Relaxed structures from a DFT study of Rh(CH2CHCH2)(CO)2 adsorbed on Rh(111)

They can include metastable forms and reference structures, such as a clean host or a free molecule. Learned potentials proposed many of the starting structures, and made any amorphous part.

A slab (C5H5O2Rh65), relaxed in rev-vdW-DF2 with the first 32 atoms held:
77
Lattice="10.7803 0 0 -5.3901 9.336 0 0 0 25" pbc="T T F"
Rh 0 1.556 6
Rh 2.695 1.556 6
Rh 5.39 1.556 6
Rh 8.085 1.556 6
Rh -1.347 3.89 6
Rh 1.347 3.89 6
Rh 4.043 3.89 6
Rh 6.738 3.89 6
Rh -2.695 6.224 6
Rh 0 6.224 6
Rh 2.695 6.224 6
Rh 5.39 6.224 6
Rh -4.043 8.558 6
Rh -1.348 8.558 6
Rh 1.348 8.558 6
Rh 4.043 8.558 6
Rh 1.347 0.778 8.2
Rh 4.043 0.778 8.2
Rh 6.738 0.778 8.2
Rh 9.433 0.778 8.2
Rh 0 3.112 8.2
Rh 2.695 3.112 8.2
Rh 5.39 3.112 8.2
Rh 8.085 3.112 8.2
Rh -1.347 5.446 8.2
Rh 1.347 5.446 8.2
Rh 4.043 5.446 8.2
Rh 6.738 5.446 8.2
Rh -2.695 7.78 8.2
Rh 0 7.78 8.2
Rh 2.695 7.78 8.2
Rh 5.39 7.78 8.2
Rh 8.083 0.001 10.359
Rh 1.341 2.332 10.362
Rh 4.028 2.331 10.364
Rh 6.732 2.343 10.359
Rh 9.426 2.337 10.367
Rh -2.703 4.689 10.392
Rh -0.013 4.673 10.362
Rh 2.687 4.67 10.362
Rh 5.389 4.677 10.364
Rh -4.044 7.01 10.391
Rh -1.368 7.003 10.374
Rh 1.332 7.001 10.364
Rh 4.045 7.005 10.362
Rh -5.384 9.329 10.387
Rh -2.709 9.328 10.374
Rh -0.017 9.332 10.363
Rh -0.021 1.58 12.529
Rh 2.683 1.582 12.531
Rh 5.381 1.556 12.523
Rh 8.066 1.558 12.527
Rh -1.345 3.876 12.53
Rh 1.341 3.896 12.528
Rh 4.027 3.889 12.529
Rh 6.711 3.871 12.523
Rh 0.012 6.216 12.533
Rh 2.68 6.226 12.527
Rh 5.341 6.21 12.526
Rh -1.317 8.582 12.514
Rh 1.335 8.564 12.522
Rh 3.995 8.561 12.528
Rh -2.698 6.184 12.733
Rh -4.098 8.588 12.726
C -2.857 5.914 14.646
C -4.424 8.607 14.636
Rh -2.454 7.955 14.746
H 4.152 0.784 15.542
O 7.699 5.17 15.531
O 5.6 8.785 15.521
H 0.009 7.917 15.591
C 3.361 0.281 16.112
C -0.836 7.516 16.162
H 2.533 0.909 16.442
H -0.727 6.495 16.53
C -1.756 8.397 16.77
H -2.419 8.039 17.562

A slab (C5H5O2Rh65), relaxed in rev-vdW-DF2 with the first 32 atoms held:
77
Lattice="10.7803 0 0 -5.3901 9.336 0 0 0 25" pbc="T T F"
Rh 0 1.556 6
Rh 2.695 1.556 6
Rh 5.39 1.556 6
Rh 8.085 1.556 6
Rh -1.347 3.89 6
Rh 1.347 3.89 6
Rh 4.043 3.89 6
Rh 6.738 3.89 6
Rh -2.695 6.224 6
Rh 0 6.224 6
Rh 2.695 6.224 6
Rh 5.39 6.224 6
Rh -4.043 8.558 6
Rh -1.348 8.558 6
Rh 1.348 8.558 6
Rh 4.043 8.558 6
Rh 1.347 0.778 8.2
Rh 4.043 0.778 8.2
Rh 6.738 0.778 8.2
Rh 9.433 0.778 8.2
Rh 0 3.112 8.2
Rh 2.695 3.112 8.2
Rh 5.39 3.112 8.2
Rh 8.085 3.112 8.2
Rh -1.347 5.446 8.2
Rh 1.347 5.446 8.2
Rh 4.043 5.446 8.2
Rh 6.738 5.446 8.2
Rh -2.695 7.78 8.2
Rh 0 7.78 8.2
Rh 2.695 7.78 8.2
Rh 5.39 7.78 8.2
Rh -1.351 2.34 10.367
Rh 1.345 2.333 10.361
Rh 4.034 2.333 10.361
Rh 6.735 2.348 10.363
Rh -2.697 4.69 10.383
Rh -0.008 4.675 10.36
Rh 2.691 4.672 10.359
Rh 5.395 4.684 10.37
Rh -4.045 7.009 10.376
Rh -1.371 7 10.388
Rh 1.337 7.006 10.362
Rh 4.054 7.006 10.367
Rh -5.379 9.333 10.382
Rh -2.712 9.325 10.39
Rh -0.014 9.334 10.364
Rh 2.703 9.335 10.36
Rh -0.018 1.585 12.527
Rh 2.703 1.591 12.525
Rh 5.39 1.563 12.528
Rh 8.074 1.561 12.528
Rh -1.339 3.877 12.528
Rh 1.349 3.9 12.527
Rh 4.035 3.893 12.525
Rh 6.726 3.872 12.529
Rh 0.03 6.229 12.53
Rh 2.683 6.23 12.522
Rh 5.346 6.213 12.511
Rh -1.315 8.584 12.527
Rh 1.345 8.568 12.527
Rh 4.006 8.575 12.531
Rh -2.655 6.209 12.739
Rh -4.047 8.611 12.735
C -2.368 6.138 14.625
C -3.973 8.905 14.621
Rh 6.397 6.817 14.752
H 4.056 5.484 15.369
O 1.624 0.265 15.547
O -1.668 5.975 15.557
H 6.134 4.185 15.833
H 4.005 7.932 15.85
C 4.859 5.938 15.96
C 6.053 5.215 16.188
C 4.85 7.332 16.197
H 6.733 5.498 16.997
H 5.443 7.766 17.007

A slab (C5H5O2Rh65), relaxed in rev-vdW-DF2 with the first 32 atoms held:
77
Lattice="10.7803 0 0 -5.3901 9.336 0 0 0 25" pbc="T T F"
Rh 0 1.556 6
Rh 2.695 1.556 6
Rh 5.39 1.556 6
Rh 8.085 1.556 6
Rh -1.347 3.89 6
Rh 1.347 3.89 6
Rh 4.043 3.89 6
Rh 6.738 3.89 6
Rh -2.695 6.224 6
Rh 0 6.224 6
Rh 2.695 6.224 6
Rh 5.39 6.224 6
Rh -4.043 8.558 6
Rh -1.348 8.558 6
Rh 1.348 8.558 6
Rh 4.043 8.558 6
Rh 1.347 0.778 8.2
Rh 4.043 0.778 8.2
Rh 6.738 0.778 8.2
Rh 9.433 0.778 8.2
Rh 0 3.112 8.2
Rh 2.695 3.112 8.2
Rh 5.39 3.112 8.2
Rh 8.085 3.112 8.2
Rh -1.347 5.446 8.2
Rh 1.347 5.446 8.2
Rh 4.043 5.446 8.2
Rh 6.738 5.446 8.2
Rh -2.695 7.78 8.2
Rh 0 7.78 8.2
Rh 2.695 7.78 8.2
Rh 5.39 7.78 8.2
Rh -0.003 0.009 10.4
Rh 2.672 0.003 10.381
Rh 5.385 0.007 10.36
Rh 8.097 0.008 10.377
Rh 1.321 2.324 10.39
Rh 4.033 2.336 10.364
Rh 6.75 2.33 10.383
Rh 9.425 2.326 10.387
Rh -0.009 4.663 10.362
Rh 2.685 4.675 10.358
Rh 5.388 4.679 10.361
Rh 8.083 4.668 10.36
Rh -4.049 7.024 10.374
Rh -1.355 7.01 10.354
Rh 1.343 7.019 10.362
Rh 4.041 7.03 10.371
Rh 2.712 1.573 12.527
Rh 5.353 1.568 12.524
Rh -1.357 3.936 12.522
Rh 1.357 3.927 12.521
Rh 4.032 3.905 12.527
Rh 6.709 3.929 12.525
Rh -2.689 6.218 12.512
Rh -0.001 6.235 12.523
Rh 2.684 6.236 12.523
Rh 5.368 6.222 12.514
Rh 4.036 8.531 12.539
Rh -1.337 8.564 12.518
Rh 1.316 8.554 12.534
Rh 0.046 1.603 12.693
Rh 8.014 1.601 12.68
Rh -4.009 8.536 12.674
C 0.039 1.839 14.618
C 7.825 1.776 14.596
Rh 9.349 0.461 14.747
H -3.069 7.375 14.807
C -3.78 8.22 14.794
H 5.323 6.861 14.985
H -3.346 9.125 15.237
C 5.705 7.845 15.3
O 7.294 2.27 15.53
O 0.499 2.416 15.543
C 4.933 8.554 16.227
H 4.1 8.025 16.702
H -5.361 9.333 16.826

A slab (C5H5O2Rh65), relaxed in rev-vdW-DF2 with the first 32 atoms held:
77
Lattice="10.7803 0 0 -5.3901 9.336 0 0 0 25" pbc="T T F"
Rh 0 1.556 6
Rh 2.695 1.556 6
Rh 5.39 1.556 6
Rh 8.085 1.556 6
Rh -1.347 3.89 6
Rh 1.347 3.89 6
Rh 4.043 3.89 6
Rh 6.738 3.89 6
Rh -2.695 6.224 6
Rh 0 6.224 6
Rh 2.695 6.224 6
Rh 5.39 6.224 6
Rh -4.043 8.558 6
Rh -1.348 8.558 6
Rh 1.348 8.558 6
Rh 4.043 8.558 6
Rh 1.347 0.778 8.2
Rh 4.043 0.778 8.2
Rh 6.738 0.778 8.2
Rh 9.433 0.778 8.2
Rh 0 3.112 8.2
Rh 2.695 3.112 8.2
Rh 5.39 3.112 8.2
Rh 8.085 3.112 8.2
Rh -1.347 5.446 8.2
Rh 1.347 5.446 8.2
Rh 4.043 5.446 8.2
Rh 6.738 5.446 8.2
Rh -2.695 7.78 8.2
Rh 0 7.78 8.2
Rh 2.695 7.78 8.2
Rh 5.39 7.78 8.2
Rh 6.739 2.327 10.347
Rh 4.039 7.008 10.347
Rh 5.384 0 10.37
Rh 8.091 -0.001 10.381
Rh -1.349 2.336 10.375
Rh 1.333 2.334 10.375
Rh 4.035 2.338 10.361
Rh -0.009 4.678 10.36
Rh 2.693 4.681 10.364
Rh 5.393 4.673 10.366
Rh 8.077 4.677 10.372
Rh -1.353 7.009 10.355
Rh 1.345 7.007 10.369
Rh 6.732 7.006 10.37
Rh -2.714 9.33 10.379
Rh 5.386 9.328 10.371
Rh 2.711 1.574 12.518
Rh 5.378 1.563 12.521
Rh 8.045 1.584 12.521
Rh -1.332 3.911 12.528
Rh 1.351 3.926 12.519
Rh 4.003 3.882 12.53
Rh -0.017 6.237 12.529
Rh 2.695 6.239 12.548
Rh -1.366 8.556 12.534
Rh 1.33 8.566 12.536
Rh -0.009 1.641 12.553
Rh 6.727 3.866 12.615
Rh -2.69 6.234 12.633
Rh 5.374 6.205 12.557
Rh 3.993 8.572 12.623
Rh -4.042 8.598 12.676
C 6.747 5.362 13.941
C 5.374 9.24 14.114
O -0.063 1.017 14.671
Rh 5.229 7.431 14.815
O 6.607 5.49 15.148
H 2.715 7.26 16.032
H 3.444 8.957 16.087
C 3.604 7.879 16.16
H -4.84 9.171 16.747
C 5.939 8.081 16.789
C 4.723 7.36 16.868
H -3.915 7.604 17.113
H 4.717 6.326 17.224

A slab (C5H5O2Rh65), relaxed in rev-vdW-DF2 with the first 32 atoms held:
77
Lattice="10.7803 0 0 -5.3901 9.336 0 0 0 25" pbc="T T F"
Rh 0 1.556 6
Rh 2.695 1.556 6
Rh 5.39 1.556 6
Rh 8.085 1.556 6
Rh -1.347 3.89 6
Rh 1.347 3.89 6
Rh 4.043 3.89 6
Rh 6.738 3.89 6
Rh -2.695 6.224 6
Rh 0 6.224 6
Rh 2.695 6.224 6
Rh 5.39 6.224 6
Rh -4.043 8.558 6
Rh -1.348 8.558 6
Rh 1.348 8.558 6
Rh 4.043 8.558 6
Rh 1.347 0.778 8.2
Rh 4.043 0.778 8.2
Rh 6.738 0.778 8.2
Rh 9.433 0.778 8.2
Rh 0 3.112 8.2
Rh 2.695 3.112 8.2
Rh 5.39 3.112 8.2
Rh 8.085 3.112 8.2
Rh -1.347 5.446 8.2
Rh 1.347 5.446 8.2
Rh 4.043 5.446 8.2
Rh 6.738 5.446 8.2
Rh -2.695 7.78 8.2
Rh 0 7.78 8.2
Rh 2.695 7.78 8.2
Rh 5.39 7.78 8.2
Rh 10.776 0.001 10.358
Rh 1.34 2.337 10.366
Rh 4.036 2.332 10.362
Rh 6.721 2.33 10.364
Rh 9.425 2.341 10.358
Rh -2.697 4.677 10.364
Rh -0.009 4.691 10.393
Rh 2.682 4.673 10.361
Rh 5.382 4.67 10.362
Rh -4.04 7.004 10.362
Rh -1.349 7.009 10.391
Rh 1.328 7.003 10.373
Rh 4.026 7 10.364
Rh -2.688 9.327 10.389
Rh -0.013 9.328 10.373
Rh 2.673 9.329 10.372
Rh -0.021 1.557 12.527
Rh 2.67 1.58 12.528
Rh 5.375 1.585 12.531
Rh 8.074 1.556 12.523
Rh -1.376 3.87 12.524
Rh 1.349 3.873 12.53
Rh 4.034 3.895 12.528
Rh 6.722 3.889 12.529
Rh -2.745 6.207 12.526
Rh 2.71 6.212 12.532
Rh 5.375 6.225 12.527
Rh -4.093 8.56 12.528
Rh 1.371 8.579 12.517
Rh 4.031 8.563 12.521
Rh -0.002 6.183 12.741
Rh -1.407 8.586 12.733
C -0.095 5.906 14.63
C -1.726 8.626 14.616
Rh 0.299 7.994 14.753
H 7.996 0.049 15.382
O -2.44 8.764 15.542
O -0.296 5.212 15.559
H 5.885 1.299 15.829
H 2.713 6.941 15.866
C 1.811 8.913 15.969
C 5.989 0.272 16.187
C 1.853 7.52 16.209
H 1.264 7.073 17.015
H -0.081 9.31 16.991
